Relaxed point defects in SiCu2ZnSe4 (Pna21)

Each is one defect in a periodic cell, named by the atoms that it adds and removes. Nearby atoms may have rearranged, and its site needn't be the most stable one. Unless it was free, the lattice is the bulk crystal's, which may come from another functional.

One interstitial H atom (Cu16HSe32Si8Zn8, charge +1), loosely relaxed in r2SCAN:
65
Lattice="0 7.7984 -6.4481 0 7.7984 6.4481 13.4561 0 0" pbc="T T T"
Se 1.202 5.823 -4.196
Se 7.921 5.878 -4.204
Se 4.553 7.852 -4.055
Se 7.736 9.665 -4.099
Se 1.018 9.802 -4.076
Se 11.219 7.818 -4.005
Cu 5.702 5.847 -3.27
Cu 12.435 5.855 -3.284
Zn 2.227 7.844 -3.261
Si 12.313 9.723 -3.303
Si 5.58 9.775 -3.289
Cu 2.237 3.897 -3.206
Cu 8.945 7.799 -3.204
Se 5.58 1.941 -0.989
Se 12.322 1.955 -0.976
Se 5.576 9.724 -0.985
Se 12.35 9.741 -0.983
Se 12.586 13.784 -0.958
Se 12.491 5.782 -0.875
Se 5.755 5.911 -0.867
Se 8.903 11.746 -0.879
Se 5.736 13.721 -0.862
Se 8.998 3.933 -0.792
Se 2.232 3.959 -0.826
Se 8.956 7.749 -0.826
Se 2.283 7.773 -0.799
Se 2.244 11.746 -0.843
H 12.009 12.488 -0.323
Cu 7.789 1.962 -0.054
Si 7.909 5.831 -0.07
Si 1.197 5.878 -0.076
Si 7.882 13.641 -0.052
Cu 4.562 0.023 0.012
Zn 11.184 0.052 0.012
Cu 1.078 1.965 -0.033
Zn 4.578 3.945 -0.039
Cu 11.282 3.895 -0.016
Zn 11.292 7.733 -0.044
Cu 4.555 7.799 0.007
Cu 1.103 9.745 -0.031
Cu 7.799 9.751 -0.048
Zn 4.599 11.734 -0.033
Si 1.323 13.677 -0.029
Cu 10.901 11.184 0.169
Se 1.207 5.835 2.231
Se 7.911 5.877 2.232
Se 11.265 3.831 2.382
Se 4.504 3.873 2.425
Se 11.219 7.82 2.423
Se 4.56 7.852 2.391
Se 7.743 9.695 2.358
Se 1.026 9.805 2.372
Se 11.259 11.622 2.434
Se 4.503 11.673 2.423
Zn 8.902 3.849 3.098
Cu 12.424 5.829 3.084
Cu 2.228 3.903 3.216
Cu 5.701 5.845 3.179
Zn 2.233 7.838 3.174
Cu 8.943 7.8 3.211
Si 12.328 9.696 3.166
Si 5.581 9.777 3.156
Zn 8.886 11.665 3.205
Se 8.916 7.749 5.595
Se 2.287 7.798 5.651

One interstitial H atom (Cu16HSe32Si8Zn8, charge -1), loosely relaxed in r2SCAN:
65
Lattice="0 7.7984 -6.4481 0 7.7984 6.4481 13.4561 0 0" pbc="T T T"
Se 1.223 5.837 -4.209
Se 7.827 5.812 -4.24
Se 11.187 7.702 -4.091
Se 4.483 7.874 -4.057
Se 7.733 9.671 -4.089
Se 0.739 9.809 -4.011
Cu 12.46 5.839 -3.283
Cu 5.619 5.86 -3.283
Cu 8.916 7.698 -3.282
Zn 2.08 7.985 -3.317
Si 5.569 9.772 -3.314
Cu 2.131 11.58 -3.276
Cu 2.204 3.902 -3.188
Si 11.709 9.749 -3.069
H 10.3 9.754 -2.501
Se 5.572 1.937 -0.994
Se 12.3 1.972 -0.989
Se 5.581 9.743 -1.001
Se 12.488 5.848 -0.877
Se 5.74 5.906 -0.877
Se 8.95 7.734 -0.869
Se 12.439 9.781 -0.853
Se 2.247 11.776 -0.861
Se 12.484 13.557 -0.876
Se 5.736 13.716 -0.879
Se 2.192 3.942 -0.805
Se 8.981 3.93 -0.817
Se 2.31 7.751 -0.827
Se 8.993 11.728 -0.838
Cu 11.283 3.938 -0.081
Si 7.904 5.832 -0.085
Si 1.188 5.894 -0.067
Cu 7.805 9.747 -0.071
Si 7.902 13.609 -0.093
Si 1.184 13.666 -0.062
Cu 4.519 0.013 -0.002
Cu 7.792 1.946 -0.047
Zn 4.543 3.944 -0.043
Cu 4.567 7.813 -0.005
Zn 11.294 7.831 -0.025
Cu 1.204 9.742 -0.037
Zn 4.562 11.747 -0.045
Cu 11.252 11.65 0.014
Cu 1.03 1.942 0.076
Se 1.213 5.825 2.237
Se 7.849 5.874 2.215
Se 11.255 3.974 2.299
Se 7.735 9.672 2.346
Se 4.446 3.855 2.42
Se 11.209 7.828 2.436
Se 4.526 7.862 2.385
Se 1.007 9.81 2.375
Se 11.257 11.649 2.408
Se 4.468 11.653 2.419
Zn 8.96 3.883 3.118
Si 5.575 9.771 3.148
Cu 5.641 5.832 3.16
Cu 12.452 5.884 3.165
Zn 2.182 7.841 3.192
Cu 8.926 7.766 3.218
Si 12.29 9.726 3.16
Zn 8.907 11.652 3.174
Se 8.947 7.731 5.606
Se 2.237 7.788 5.656
Zn 11.318 7.741 6.389

One interstitial H atom (Cu16HSe32Si8Zn8, charge -3), loosely relaxed in r2SCAN:
65
Lattice="0 7.7984 -6.4481 0 7.7984 6.4481 13.4561 0 0" pbc="T T T"
Se 7.886 5.86 -4.484
Se 0.999 5.827 -4.06
Se 4.503 7.876 -4.086
Se 0.982 9.747 -4.091
Se 7.695 9.711 -4.118
Se 11.156 7.837 -4.003
Cu 5.77 5.842 -3.405
Cu 8.818 7.707 -3.318
Si 12.276 9.697 -3.283
Si 5.547 9.787 -3.315
Cu 2.198 3.95 -3.206
Cu 12.252 5.845 -3.187
Zn 2.182 7.767 -3.234
Zn 8.962 11.522 -3.069
Se 5.596 1.992 -1.01
Se 12.264 1.978 -0.98
Se 5.752 5.911 -1.002
Se 5.584 9.73 -1.014
Se 12.276 9.753 -0.984
Se 8.953 4.001 -0.939
Se 8.882 7.683 -0.928
Se 2.165 11.608 -0.915
Se 2.18 3.959 -0.809
Se 12.405 5.783 -0.786
Se 2.245 7.755 -0.768
Se 12.691 13.607 -0.789
Si 7.907 13.617 -0.65
Se 5.528 13.733 -0.733
Se 9.086 11.561 -0.64
Cu 7.819 2.099 -0.074
Zn 4.565 4.037 -0.119
Si 1.128 5.871 -0.057
Cu 4.575 7.755 -0.068
Zn 11.144 7.788 -0.081
Cu 7.797 9.625 -0.054
Zn 4.459 11.683 -0.079
Cu 4.453 0.172 -0.042
Cu 1.004 1.967 -0.046
Cu 11.136 3.861 0.005
Cu 1.01 9.691 -0.024
Cu 11.394 11.8 -0.015
Zn 11.384 15.454 -0.041
Si 1.694 13.645 0.148
Si 7.857 5.796 0.2
H 3.097 13.653 0.724
Se 1.128 5.822 2.245
Se 4.514 7.841 2.337
Se 11.238 3.822 2.4
Se 4.462 3.878 2.365
Se 11.205 7.827 2.411
Se 7.7 9.659 2.35
Se 0.979 9.829 2.368
Se 4.455 11.644 2.405
Se 11.219 11.619 2.391
Cu 2.19 3.871 3.15
Zn 2.173 7.84 3.128
Si 5.549 9.759 3.136
Zn 8.799 11.755 3.085
Si 12.264 9.732 3.17
Cu 5.5 5.837 3.295
Cu 12.371 5.846 3.285
Se 7.891 5.863 3.316
Cu 9.036 7.964 3.386
Se 2.22 7.892 5.556
Se 9.046 7.912 5.773

One interstitial H atom (Cu16HSe32Si8Zn8, charge -2, atomic moments summing to 0.7 μB), loosely relaxed in r2SCAN:
65
Lattice="0 7.7984 -6.4481 0 7.7984 6.4481 13.4561 0 0" pbc="T T T"
Se 1 5.817 -4.061
Se 7.909 5.846 -4.062
Se 4.499 7.84 -4.091
Se 0.969 9.75 -4.087
Se 7.703 9.672 -4.094
Se 11.135 7.86 -4.037
Cu 5.662 5.845 -3.264
Cu 12.232 5.86 -3.252
Si 5.543 9.747 -3.305
Si 12.267 9.699 -3.276
Cu 2.2 3.947 -3.206
Zn 8.875 3.856 -3.176
Zn 2.163 7.764 -3.245
Cu 8.889 7.799 -3.164
Zn 8.92 11.626 -3.243
Se 5.611 1.978 -1.014
Se 12.255 2 -0.979
Se 5.59 9.732 -1.005
Se 12.249 9.759 -0.975
Se 2.138 11.595 -0.907
Se 5.544 13.719 -0.938
Se 2.189 3.951 -0.81
Se 12.438 5.799 -0.834
Se 5.712 5.917 -0.843
Se 8.927 7.743 -0.779
Se 2.242 7.76 -0.779
Se 9.042 11.686 -0.833
Se 8.981 3.925 -0.727
Se 12.681 13.607 -0.749
Cu 4.493 0.1 -0.066
Cu 7.82 1.912 -0.052
Si 1.154 5.869 -0.053
Cu 7.807 9.787 -0.059
Zn 4.443 11.735 -0.128
Si 7.827 13.625 -0.063
Zn 11.345 15.471 -0.099
Cu 0.991 1.966 -0.038
Zn 4.54 3.935 -0.047
Si 7.88 5.824 -0.038
Cu 4.526 7.838 -0.015
Zn 11.266 7.77 0.007
Cu 0.982 9.677 -0.024
Cu 11.315 11.805 -0.044
Cu 11.255 3.912 0.054
Si 1.694 13.64 0.151
H 3.103 13.634 0.715
Se 1.153 5.832 2.246
Se 7.88 5.859 2.268
Se 4.46 3.844 2.401
Se 11.278 3.858 2.431
Se 4.505 7.879 2.368
Se 7.711 9.697 2.352
Se 0.969 9.831 2.366
Se 11.185 11.612 2.379
Se 4.453 11.675 2.389
Se 11.228 7.809 2.46
Si 5.548 9.795 3.13
Cu 2.171 3.869 3.163
Cu 5.626 5.844 3.154
Cu 8.935 7.81 3.228
Zn 2.157 7.857 3.18
Si 12.268 9.742 3.176
Cu 12.431 5.857 3.337
Se 9.012 7.787 5.593
Se 2.221 7.903 5.589

One interstitial H atom (Cu16HSe32Si8Zn8, atomic moments summing to 0.6 μB), loosely relaxed in r2SCAN:
65
Lattice="0 7.7984 -6.4481 0 7.7984 6.4481 13.4561 0 0" pbc="T T T"
Cu 4.502 7.788 -6.434
Se 7.924 5.877 -4.214
Se 1.304 5.838 -4.082
Se 7.758 9.681 -4.104
Se 1.032 9.785 -4.078
Se 11.236 7.816 -4.014
Se 4.558 7.866 -4.047
Cu 5.702 5.852 -3.274
Cu 12.511 5.875 -3.293
Si 12.33 9.724 -3.312
Si 5.607 9.767 -3.286
Cu 2.267 3.878 -3.157
Zn 2.243 7.849 -3.183
Cu 8.958 7.801 -3.226
Cu 2.265 11.674 -3.235
Se 12.342 13.93 -1.107
Se 5.541 1.919 -0.982
Se 12.317 1.974 -0.987
Se 5.652 9.67 -0.987
Se 12.39 9.786 -0.992
Se 12.505 5.801 -0.87
Se 5.758 5.908 -0.866
Se 2.373 11.645 -0.862
Se 8.913 11.766 -0.871
Se 2.23 3.913 -0.779
Se 8.996 3.943 -0.808
Se 8.978 7.743 -0.844
Se 5.72 13.696 -0.847
Se 2.295 7.761 -0.732
H 11.849 12.647 -0.427
Si 7.915 5.839 -0.077
Zn 11.328 7.781 -0.083
Si 7.868 13.664 -0.066
Zn 11.097 0.096 -0.006
Cu 1.079 1.874 -0.033
Cu 7.738 2.026 -0.048
Zn 4.58 3.939 -0.035
Cu 11.281 3.909 -0.049
Si 1.212 5.853 -0.047
Cu 4.571 7.794 0.034
Cu 7.856 9.75 -0.046
Cu 1.153 9.767 -0.003
Zn 4.641 11.659 -0.038
Si 1.194 13.509 0.014
Cu 10.93 11.222 0.158
Se 7.919 5.881 2.226
Se 11.257 3.808 2.342
Se 1.187 5.803 2.258
Se 4.539 3.87 2.425
Se 4.547 7.851 2.417
Se 11.2 7.88 2.366
Se 7.744 9.698 2.357
Se 1.043 9.799 2.397
Se 4.518 11.662 2.427
Se 11.287 11.66 2.426
Cu 12.35 5.846 2.993
Zn 8.922 3.86 3.112
Cu 5.712 5.851 3.191
Zn 2.202 7.804 3.245
Cu 8.945 7.807 3.204
Si 12.336 9.72 3.158
Si 5.581 9.774 3.167
Zn 8.915 11.66 3.184
Se 8.828 7.808 5.589
Se 2.238 7.681 5.687
